Relaxed surfaces of Sr18Au32Ag (Pmm2)

Miller indices refer to the conventional cell with roughly a = 4.7 Å, b = 33.5 Å, c = 8.2 Å. A slab's termination, or an adsorbate's site, needn't be the most stable one. Unless it was free, the lattice is the bulk crystal's, which may come from another functional.

A (100) slab (3 Ag, 96 Au and 54 Sr atoms), relaxed in r2SCAN+rVV10 with the first 51 atoms held:
153
Lattice="8.1944 0 0 0 33.5695 0 0 0 27.2483" pbc="T T F"
Sr 3.768 0 12.439
Au 6.856 1.52 12.439
Au 1.337 2.195 12.439
Sr 4.426 3.715 12.439
Au 1.335 5.239 12.439
Au 6.855 5.918 12.439
Sr 3.77 7.428 12.439
Au 6.856 8.971 12.439
Au 1.342 9.638 12.439
Sr 4.384 11.134 12.439
Au 1.364 12.796 12.439
Au 6.845 13.218 12.439
Sr 3.93 14.832 12.439
Sr 3.93 18.738 12.439
Au 6.845 20.352 12.439
Au 1.364 20.773 12.439
Sr 4.384 22.435 12.439
Au 1.342 23.931 12.439
Au 6.856 24.599 12.439
Sr 3.77 26.141 12.439
Au 6.855 27.651 12.439
Au 1.335 28.331 12.439
Sr 4.426 29.854 12.439
Au 1.337 31.375 12.439
Au 6.856 32.05 12.439
Sr 0.327 0 14.809
Au 5.433 1.52 14.809
Au 2.758 2.195 14.809
Sr 7.864 3.715 14.809
Au 2.76 5.236 14.809
Au 5.434 5.918 14.809
Sr 0.325 7.427 14.809
Au 5.432 8.969 14.809
Au 2.753 9.646 14.809
Sr 7.903 11.123 14.809
Au 2.766 12.764 14.809
Au 5.459 13.39 14.809
Sr 0.177 14.787 14.809
Ag 5.487 16.785 14.809
Sr 0.177 18.782 14.809
Au 5.459 20.18 14.809
Au 2.766 20.806 14.809
Sr 7.903 22.447 14.809
Au 2.753 23.924 14.809
Au 5.432 24.601 14.809
Sr 0.325 26.142 14.809
Au 5.434 27.651 14.809
Au 2.76 28.334 14.809
Sr 7.864 29.854 14.809
Au 2.758 31.374 14.809
Au 5.433 32.049 14.809
Au 6.854 1.459 7.683
Au 1.338 2.253 7.683
Au 1.326 5.171 7.683
Au 6.842 5.973 7.674
Au 6.852 8.896 7.686
Au 1.337 9.7 7.665
Au 1.382 12.649 7.686
Au 6.838 13.15 7.65
Au 6.838 20.419 7.65
Au 1.382 20.92 7.686
Au 1.337 23.869 7.665
Au 6.852 24.673 7.686
Au 6.842 27.596 7.674
Au 1.326 28.398 7.683
Au 1.338 31.317 7.683
Au 6.854 32.111 7.683
Sr 3.721 0 7.894
Sr 4.473 3.709 7.895
Sr 3.714 7.407 7.898
Sr 4.413 11.094 7.891
Sr 4.413 22.475 7.891
Sr 3.714 26.162 7.898
Sr 4.473 29.861 7.895
Sr 3.891 14.781 7.972
Sr 3.891 18.788 7.972
Sr 0.286 0 10.027
Sr 7.904 3.71 10.029
Sr 0.278 7.41 10.024
Sr 7.94 11.094 10.031
Sr 0.135 14.754 10.01
Sr 0.135 18.816 10.01
Sr 7.94 22.476 10.031
Sr 0.278 26.159 10.024
Sr 7.904 29.86 10.029
Au 5.443 1.564 10.089
Au 2.75 2.145 10.09
Au 2.749 5.269 10.089
Au 5.442 5.859 10.09
Au 5.437 8.996 10.092
Au 2.735 9.555 10.085
Au 2.762 12.762 10.099
Au 5.48 13.266 10.091
Ag 5.522 16.785 10.091
Au 5.48 20.303 10.091
Au 2.762 20.807 10.099
Au 2.735 24.015 10.085
Au 5.437 24.574 10.092
Au 5.442 27.711 10.09
Au 2.749 28.301 10.089
Au 2.75 31.424 10.09
Au 5.443 32.006 10.089
Au 1.364 12.778 17.148
Au 1.364 20.791 17.148
Sr 3.81 0 17.221
Au 6.847 1.561 17.159
Au 1.345 2.144 17.158
Sr 4.387 3.708 17.22
Au 1.35 5.268 17.161
Au 6.848 5.853 17.158
Sr 3.821 7.41 17.226
Au 6.856 8.989 17.154
Au 1.364 9.544 17.162
Sr 4.358 11.1 17.212
Au 6.826 13.186 17.158
Sr 4.007 14.785 17.24
Ag 6.893 16.785 17.165
Sr 4.007 18.785 17.24
Au 6.826 20.383 17.158
Sr 4.358 22.469 17.212
Au 1.364 24.026 17.162
Au 6.856 24.58 17.154
Sr 3.821 26.16 17.226
Au 6.848 27.717 17.158
Au 1.35 28.301 17.161
Sr 4.387 29.861 17.22
Au 1.345 31.425 17.158
Au 6.847 32.009 17.159
Sr 0.193 14.765 19.271
Sr 0.193 18.804 19.271
Sr 0.376 0 19.355
Sr 7.819 3.707 19.353
Sr 0.384 7.401 19.351
Sr 7.897 11.081 19.365
Sr 7.897 22.489 19.365
Sr 0.384 26.169 19.351
Sr 7.819 29.863 19.353
Au 5.438 1.459 19.567
Au 2.758 2.25 19.565
Au 2.772 5.167 19.566
Au 5.451 5.971 19.575
Au 5.45 8.895 19.564
Au 2.769 9.691 19.577
Au 2.734 12.639 19.562
Au 5.473 13.133 19.608
Au 5.473 20.437 19.608
Au 2.734 20.93 19.562
Au 2.769 23.879 19.577
Au 5.45 24.675 19.564
Au 5.451 27.598 19.575
Au 2.772 28.402 19.566
Au 2.758 31.32 19.565
Au 5.438 32.111 19.567

A (121) slab (3 Ag, 96 Au and 54 Sr atoms), relaxed in r2SCAN+rVV10 with the first 63 atoms held:
153
Lattice="9.4662 0 0 4.7455 34.5577 0 0 0 28.8271" pbc="T T F"
Sr 11.706 17.35 12.122
Au 4.751 22.85 12.143
Au 4.773 11.309 12.153
Au 9.502 11.965 12.311
Sr 7.272 17.266 12.279
Au 9.485 23.426 12.285
Sr 9.193 1.987 12.507
Au 7.088 7.366 12.568
Au 7.145 30.429 12.603
Au 2.356 8.026 12.73
Sr 5.029 1.909 12.826
Au 11.88 31.092 12.766
Sr 11.706 21.144 13.049
Au 9.467 26.497 13.024
Au 9.513 14.992 13.058
Au 4.764 15.435 13.157
Sr 7.272 21.146 13.228
Au 4.727 27.148 13.179
Sr 4.459 5.596 13.388
Au 2.354 10.989 13.453
Au 11.879 34.046 13.487
Au 2.4 0.144 13.648
Au 7.094 11.638 13.616
Sr 9.763 5.518 13.709
Sr 6.866 24.762 13.87
Au 4.728 30.111 13.904
Sr 12.099 24.682 14.148
Au 9.461 30.771 14.065
Sr 9.196 9.203 14.272
Au 2.4 3.097 14.369
Au 7.113 14.704 14.376
Au 7.133 3.753 14.53
Au 2.378 15.28 14.516
Sr 5.027 9.124 14.588
Sr 11.568 28.355 14.73
Au 9.462 33.728 14.789
Au 4.764 22.365 14.851
Au 4.728 34.383 14.949
Au 9.513 22.804 14.967
Sr 7.4 28.278 15.047
Sr 4.493 12.788 15.166
Au 7.134 6.706 15.252
Ag 11.868 18.575 15.335
Au 2.399 7.369 15.413
Sr 9.727 12.73 15.45
Sr 6.832 31.962 15.609
Au 9.449 2.779 15.671
Au 9.502 25.834 15.701
Au 4.716 3.434 15.831
Au 4.773 26.489 15.864
Sr 12.136 31.884 15.93
Au 2.401 10.335 16.139
Sr 9.334 16.376 16.107
Au 11.844 21.876 16.128
Au 7.129 10.991 16.296
Sr 4.899 16.291 16.264
Au 7.113 22.452 16.27
Sr 6.82 1.013 16.492
Au 4.715 6.391 16.553
Au 4.772 29.455 16.588
Au 9.449 7.051 16.715
Sr 2.656 0.935 16.811
Au 9.507 30.118 16.751
Au 4.713 4.772 7.764
Au 9.49 5.273 7.913
Au 7.123 23.724 8.201
Au 11.835 24.294 8.357
Sr 2.189 2.83 8.621
Au 9.527 8.098 8.595
Au 4.761 9.016 8.811
Sr 7.297 2.793 8.86
Au 11.924 27.141 9.014
Sr 4.636 21.85 9.249
Au 7.122 28.108 9.25
Sr 6.833 6.536 9.433
Sr 9.62 21.967 9.389
Au 9.489 0.712 9.542
Au 4.746 11.845 9.455
Sr 2.63 6.467 9.723
Au 9.514 12.742 9.67
Au 4.764 1.195 9.767
Sr 9.225 25.673 9.884
Au 7.123 30.949 9.9
Au 11.904 31.816 10.103
Sr 4.981 25.582 10.155
Sr 2.054 10.171 10.266
Au 4.762 4.086 10.426
Au 9.452 15.579 10.379
Au 9.49 4.587 10.565
Sr 7.391 10.112 10.561
Au 4.81 16.568 10.606
Au 7.094 0.08 10.745
Sr 4.433 29.305 10.706
Au 7.141 23.254 10.888
Au 2.348 0.737 10.992
Au 11.87 23.556 10.972
Sr 9.757 29.259 11.001
Sr 6.804 13.781 11.146
Au 9.488 7.773 11.331
Sr 2.646 13.703 11.412
Au 4.763 8.271 11.459
Ag 4.793 19.376 11.472
Sr 9.191 32.945 11.582
Au 2.362 3.793 11.725
Au 11.857 26.912 11.757
Au 7.088 4.394 11.853
Au 7.135 27.374 11.902
Sr 5.041 32.862 11.88
Au 7.142 14.006 17.037
Au 7.108 25.635 16.999
Au 2.382 14.445 17.121
Au 11.831 26.128 17.111
Sr 4.915 20.192 17.244
Sr 9.342 20.212 17.187
Au 9.458 10.094 17.412
Au 9.512 33.149 17.445
Sr 2.068 4.606 17.45
Au 4.737 10.579 17.553
Sr 7.428 4.532 17.725
Au 4.763 33.789 17.683
Sr 4.496 23.83 17.885
Au 11.841 29.285 17.878
Au 7.092 29.799 18.014
Sr 9.756 23.783 18.149
Au 9.409 2.033 18.329
Sr 6.826 8.222 18.311
Au 4.751 13.958 18.361
Au 4.735 2.853 18.522
Au 9.472 14.365 18.478
Sr 2.702 8.168 18.599
Sr 9.231 27.442 18.736
Au 7.096 32.692 18.667
Au 11.883 21.477 18.87
Au 11.833 33.19 18.892
Ag 9.497 17.376 19.04
Au 7.079 22.048 18.978
Sr 5.019 27.359 19.026
Au 4.727 5.672 19.206
Sr 2.133 11.861 19.171
Au 9.455 6.524 19.411
Sr 7.376 11.806 19.426
Au 7.082 24.874 19.647
Sr 4.558 31.103 19.571
Au 11.792 25.785 19.85
Sr 9.67 31.079 19.833
Sr 6.981 15.528 19.983
Au 9.47 9.35 20.061
Sr 2.529 15.518 20.114
Au 4.69 10.277 20.285
Au 11.821 28.625 20.538
Au 7.141 29.141 20.685
Au 4.715 13.097 20.943
Au 9.516 13.61 21.11

A (122) slab (4 Ag, 128 Au and 72 Sr atoms), relaxed in r2SCAN+rVV10 with the first 85 atoms held:
204
Lattice="12.5297 0 0 -5.3591 34.1371 0 0 0 29.2424" pbc="T T F"
Sr -1.101 8.194 12.107
Au 1.779 9.762 12.099
Au 0.035 21.768 12.266
Au 6.252 2.819 12.395
Au 4.496 14.027 12.398
Au 5.365 28.696 12.445
Au 8.975 5.896 12.482
Sr 2.484 27.159 12.458
Au -2.674 21.647 12.741
Sr 3.799 0.518 12.769
Au 0.027 24.836 12.823
Au -4.442 33.108 12.778
Au 6.251 5.813 12.947
Au 1.796 14.106 12.923
Sr 3.369 4.262 12.954
Sr 7.286 19.571 13.02
Sr -0.7 11.754 13.237
Au 5.365 33.021 13.244
Au 0.917 1.96 13.33
Au 8.971 10.233 13.278
Sr 6.98 23.239 13.337
Au -2.689 24.756 13.298
Sr -0.997 15.453 13.571
Ag 1.814 17.441 13.559
Au 0.031 29.172 13.628
Sr 2.913 30.72 13.62
Au 4.496 21.043 13.694
Sr 7.842 0.327 13.805
Au 10.724 1.874 13.796
Au 6.256 10.138 13.751
Au 8.98 13.297 13.853
Au 0.916 6.285 14.128
Sr 3.798 7.822 14.116
Au -2.693 29.083 14.092
Au 1.796 20.783 14.155
Au 0.03 32.162 14.179
Sr 3.395 11.541 14.329
Au 6.27 13.241 14.34
Sr -0.997 19.293 14.28
Au 4.503 25.218 14.473
Sr 7.383 26.789 14.467
Au 10.724 6.199 14.595
Au -2.692 32.077 14.646
Au 0.917 9.287 14.683
Sr 6.954 30.529 14.653
Au 1.779 25.134 14.938
Au 5.389 2.343 14.976
Sr 8.273 3.89 14.969
Au 4.502 28.22 15.026
Au 10.723 9.199 15.147
Sr 7.844 7.631 15.155
Sr 3.701 15.08 15.343
Au 8.98 21.205 15.314
Sr -0.7 22.867 15.289
Au 2.667 2.256 15.443
Au 0.91 13.465 15.446
Au 5.39 5.333 15.53
Sr -1.101 26.596 15.506
Au 1.78 28.133 15.493
Au 6.27 21.085 15.789
Au 4.502 32.545 15.826
Sr -5.145 34.092 15.817
Au -3.558 24.273 15.871
Sr -0.216 3.699 16.002
Au 2.666 5.25 15.995
Au -1.789 13.543 15.97
Sr 3.701 19.009 16.068
Au 5.386 9.67 16.326
Sr 8.245 11.191 16.285
Au 6.256 24.193 16.346
Au 1.78 32.458 16.292
Au 9.861 1.397 16.378
Sr 3.395 22.676 16.385
Sr 7.948 14.89 16.619
Ag -1.771 16.878 16.607
Au 0.91 20.48 16.742
Au -3.554 28.609 16.676
Sr -0.672 30.157 16.668
Au 7.139 1.312 16.844
Au 2.67 9.575 16.798
Au 5.394 12.735 16.901
Sr -1.103 33.901 16.853
Au 6.251 28.52 17.14
Au 9.861 5.722 17.176
Sr 0.212 7.259 17.164
Au 5.248 3.059 7.749
Sr 2.51 1.231 7.942
Au 8.984 21.762 8.123
Au 7.057 33.499 8.267
Au 4.331 33.255 8.522
Au 5.298 7.428 8.585
Sr 6.25 20.013 8.64
Au 0.098 3.462 8.807
Sr 1.609 31.458 8.766
Au -3.692 26.292 8.884
Sr 2.953 4.945 9.029
Au 5.262 10.274 9.097
Au -0.985 29.52 9.099
Au 3.677 22.324 9.178
Au 0.086 6.347 9.349
Sr 2.393 8.694 9.251
Sr 6.546 23.902 9.278
Au 9.886 3.434 9.36
Au -3.684 29.145 9.372
Sr 5.976 27.653 9.582
Sr 7.404 1.085 9.719
Au 0.929 22.214 9.701
Au 3.679 25.241 9.655
Au -0.768 33.653 9.651
Sr 6.955 4.841 9.903
Au 9.886 6.345 9.905
Sr -1.603 20.063 10.127
Au 0.053 10.866 10.204
Sr -1.946 23.787 10.239
Au 0.957 25.252 10.245
Au -3.512 33.53 10.25
Au 4.5 2.467 10.331
Sr 2.863 12.238 10.417
Au 3.683 29.788 10.541
Sr 6.546 31.321 10.543
Sr 11.401 0.937 10.703
Au 9.873 10.779 10.729
Au 8.104 21.556 10.701
Au 1.768 2.454 10.777
Au 0.052 13.791 10.802
Sr 2.806 16.094 10.833
Au 5.366 18.059 10.812
Sr 7.437 8.393 11.015
Au 4.473 6.787 11.137
Au 0.952 29.574 11.088
Au 3.639 32.705 11.131
Au 5.386 21.483 11.159
Sr 6.973 12.076 11.322
Au 9.827 13.768 11.27
Sr 2.657 19.911 11.26
Sr -1.559 27.353 11.361
Au 8.057 25.699 11.472
Au 1.744 6.706 11.558
Sr -1.968 31.096 11.568
Au 0.912 32.671 11.626
Au 4.498 9.82 11.709
Au 8.957 2.871 11.922
Sr -0.69 4.456 11.854
Au 5.322 25.619 11.882
Au -4.442 28.824 12.004
Sr 2.865 23.443 12.196
Sr 7.231 15.668 12.293
Ag 4.583 17.545 13.353
Au -3.616 31.666 17.18
Sr 7.989 18.73 17.32
Sr -0.17 10.977 17.405
Au 2.691 12.698 17.395
Au -1.846 20.346 17.37
Au 0.935 24.67 17.49
Au 7.143 5.631 17.577
Ag 5.391 16.775 17.609
Sr 3.847 26.164 17.579
Au 9.892 8.8 17.731
Sr 3.333 29.915 17.719
Au 6.187 31.446 17.731
Au -1.801 24.648 17.937
Au 1.744 1.806 18.004
Au 0.854 27.714 18.021
Sr 4.682 3.309 18.075
Au 7.159 8.715 18.15
Sr 4.213 7.069 18.25
Sr 8.249 22.321 18.298
Sr 0.051 14.468 18.449
Au 5.433 20.6 18.376
Au 11.549 1.778 18.549
Au 1.734 4.736 18.54
Au 9.857 12.864 18.454
Sr 7.829 26.031 18.552
Au -1.885 27.598 18.63
Sr 3.892 33.544 18.735
Sr 0.14 18.374 18.814
Sr 8.632 3.167 18.908
Au 7.153 12.871 18.934
Au 2.683 20.681 18.854
Au 5.347 23.572 18.892
Au 1.046 32.028 18.917
Au 11.536 4.604 19.069
Au -2.468 16.438 19.135
Au -1.663 31.74 19.14
Sr -0.13 22.231 19.237
Au 6.369 0.747 19.42
Au 1.727 9.189 19.369
Sr 4.65 10.637 19.38
Sr 4.338 14.376 19.521
Au 2.634 23.668 19.458
Sr -4.257 29.8 19.519
Au 5.553 27.997 19.756
Au 1.758 12.159 19.928
Sr 9.227 6.774 20.01
Au -0.993 9.156 19.952
Au 2.823 27.75 20.001
Au 6.317 5.293 20.186
Sr 0.194 25.901 20.335
Sr 8.666 10.494 20.356
Au -0.989 12.05 20.478
Au -2.512 23.977 20.508
Au 6.346 8.113 20.725
Sr 9.056 14.313 21.035
Au 6.272 12.622 21.516

A (102) slab (4 Ag, 128 Au and 72 Sr atoms), relaxed in r2SCAN+rVV10 with the first 85 atoms held:
204
Lattice="12.5297 0 0 0 33.5695 0 0 0 27.3257" pbc="T T F"
Sr 4.257 0 11.09
Sr 4.258 7.428 11.092
Sr 4.258 26.141 11.092
Sr 4.363 14.832 11.213
Sr 4.363 18.738 11.213
Sr 4.687 3.715 11.588
Sr 4.659 11.134 11.556
Sr 4.659 22.435 11.556
Sr 4.687 29.854 11.588
Au 1.804 2.195 11.876
Au 1.805 5.236 11.878
Au 1.801 9.646 11.873
Au 1.809 12.764 11.883
Au 1.809 20.806 11.883
Au 1.801 23.924 11.873
Au 1.805 28.334 11.878
Au 1.804 31.374 11.876
Au 11.61 5.239 12.35
Au 11.61 28.331 12.35
Au 11.611 2.195 12.351
Au 11.615 9.638 12.355
Au 11.629 12.796 12.372
Au 11.629 20.773 12.372
Au 11.615 23.931 12.355
Au 11.611 31.375 12.351
Sr 8.728 3.715 12.639
Sr 8.728 29.854 12.639
Sr 8.754 11.123 12.669
Sr 8.754 22.447 12.669
Sr 9.06 14.787 13.024
Sr 9.06 18.782 13.024
Sr 9.158 0 13.137
Sr 9.157 7.427 13.135
Sr 9.157 26.142 13.135
Au 6.276 1.52 13.426
Au 6.276 5.918 13.426
Au 6.276 8.971 13.427
Au 6.269 13.218 13.419
Au 6.269 20.352 13.419
Au 6.276 24.599 13.427
Au 6.276 27.651 13.426
Au 6.276 32.05 13.426
Au 3.553 1.52 13.9
Au 3.554 5.918 13.9
Au 3.552 8.969 13.899
Au 3.57 13.39 13.92
Ag 3.588 16.785 13.941
Au 3.57 20.18 13.92
Au 3.552 24.601 13.899
Au 3.554 27.651 13.9
Au 3.553 32.049 13.9
Sr 0.671 0 14.19
Sr 0.673 7.428 14.192
Sr 0.673 26.141 14.192
Sr 0.777 14.832 14.312
Sr 0.777 18.738 14.312
Sr 1.102 3.715 14.688
Sr 1.074 11.134 14.656
Sr 1.074 22.435 14.656
Sr 1.102 29.854 14.688
Au 10.748 2.195 14.976
Au 10.749 5.236 14.977
Au 10.745 9.646 14.972
Au 10.753 12.764 14.982
Au 10.753 20.806 14.982
Au 10.745 23.924 14.972
Au 10.749 28.334 14.977
Au 10.748 31.374 14.976
Au 8.025 5.239 15.449
Au 8.025 28.331 15.449
Au 8.026 2.195 15.451
Au 8.03 9.638 15.455
Au 8.044 12.796 15.471
Au 8.044 20.773 15.471
Au 8.03 23.931 15.455
Au 8.026 31.375 15.451
Sr 5.143 3.715 15.739
Sr 5.143 29.854 15.739
Sr 5.169 11.123 15.769
Sr 5.169 22.447 15.769
Sr 5.475 14.787 16.123
Sr 5.475 18.782 16.123
Sr 5.573 0 16.236
Sr 5.572 7.427 16.235
Sr 5.572 26.142 16.235
Au 10.697 13.153 7.736
Au 10.697 20.417 7.736
Au 10.663 1.433 7.76
Au 10.662 6.007 7.759
Au 10.66 8.879 7.757
Au 10.66 24.69 7.757
Au 10.662 27.563 7.759
Au 10.663 32.136 7.76
Sr 7.764 0 8.212
Sr 7.763 7.417 8.211
Sr 7.763 26.152 8.211
Sr 8.023 14.84 8.414
Sr 8.023 18.729 8.414
Sr 8.367 3.713 8.637
Sr 8.319 11.1 8.613
Sr 8.319 22.469 8.613
Sr 8.367 29.857 8.637
Au 5.459 2.273 8.736
Au 5.459 5.148 8.736
Au 5.459 9.718 8.722
Au 5.45 12.655 8.742
Au 5.45 20.915 8.742
Au 5.459 23.852 8.722
Au 5.459 28.422 8.736
Au 5.459 31.297 8.736
Au 2.735 2.232 9.28
Au 2.731 5.199 9.277
Au 2.745 9.699 9.275
Au 2.709 12.75 9.278
Au 2.709 20.82 9.278
Au 2.745 23.87 9.275
Au 2.731 28.371 9.277
Au 2.735 31.337 9.28
Sr 12.319 3.712 9.497
Sr 12.36 11.087 9.548
Sr 12.36 22.483 9.548
Sr 12.319 29.858 9.497
Sr 0.265 0 9.989
Sr 0.268 7.415 9.988
Sr 0.089 14.738 9.968
Sr 0.089 18.831 9.968
Sr 0.268 26.154 9.988
Au 9.847 1.543 10.398
Au 9.847 5.887 10.395
Au 9.848 8.974 10.402
Au 9.85 13.232 10.384
Ag 9.918 16.785 10.42
Au 9.85 20.337 10.384
Au 9.848 24.595 10.402
Au 9.847 27.683 10.395
Au 9.847 32.026 10.398
Au 7.123 1.564 10.833
Au 7.123 5.872 10.833
Au 7.119 9.002 10.832
Au 7.119 13.274 10.848
Au 7.119 20.296 10.848
Au 7.119 24.567 10.832
Au 7.123 27.698 10.833
Au 7.123 32.005 10.833
Ag 7.165 16.785 10.909
Au 2.706 1.561 16.495
Au 2.706 5.875 16.493
Au 2.712 9.009 16.497
Au 2.716 13.178 16.489
Au 2.716 20.392 16.489
Au 2.712 24.56 16.497
Au 2.706 27.695 16.493
Au 2.706 32.008 16.495
Au 12.512 1.544 16.929
Au 12.513 5.891 16.931
Au 12.514 8.977 16.924
Au 12.523 13.3 16.95
Au 12.523 20.269 16.95
Au 12.514 24.592 16.924
Au 12.513 27.679 16.931
Au 12.512 32.026 16.929
Ag 12.38 16.785 16.976
Sr 9.565 0 17.338
Sr 9.563 7.413 17.338
Sr 9.563 26.156 17.338
Sr 9.733 14.741 17.377
Sr 9.733 18.828 17.377
Sr 10.04 3.711 17.829
Sr 10.007 11.082 17.792
Sr 10.007 22.487 17.792
Sr 10.04 29.858 17.829
Au 7.097 2.229 18.048
Au 7.099 5.197 18.05
Au 7.099 28.373 18.05
Au 7.097 31.34 18.048
Au 7.091 9.684 18.056
Au 7.117 12.702 18.06
Au 7.117 20.867 18.06
Au 7.091 23.885 18.056
Au 4.372 2.275 18.589
Au 4.372 5.151 18.589
Au 4.371 9.73 18.609
Au 4.382 12.671 18.604
Au 4.382 20.899 18.604
Au 4.371 23.839 18.609
Au 4.372 28.418 18.589
Au 4.372 31.295 18.589
Sr 1.463 3.714 18.689
Sr 1.496 11.099 18.731
Sr 1.496 22.47 18.731
Sr 1.463 29.856 18.689
Sr 1.836 14.825 18.924
Sr 1.836 18.744 18.924
Sr 2.065 0 19.119
Sr 2.07 7.419 19.116
Sr 2.07 26.15 19.116
Au 11.694 1.433 19.566
Au 11.699 6.005 19.566
Au 11.695 8.871 19.569
Au 11.668 13.171 19.597
Au 11.668 20.399 19.597
Au 11.695 24.698 19.569
Au 11.699 27.565 19.566
Au 11.694 32.137 19.566
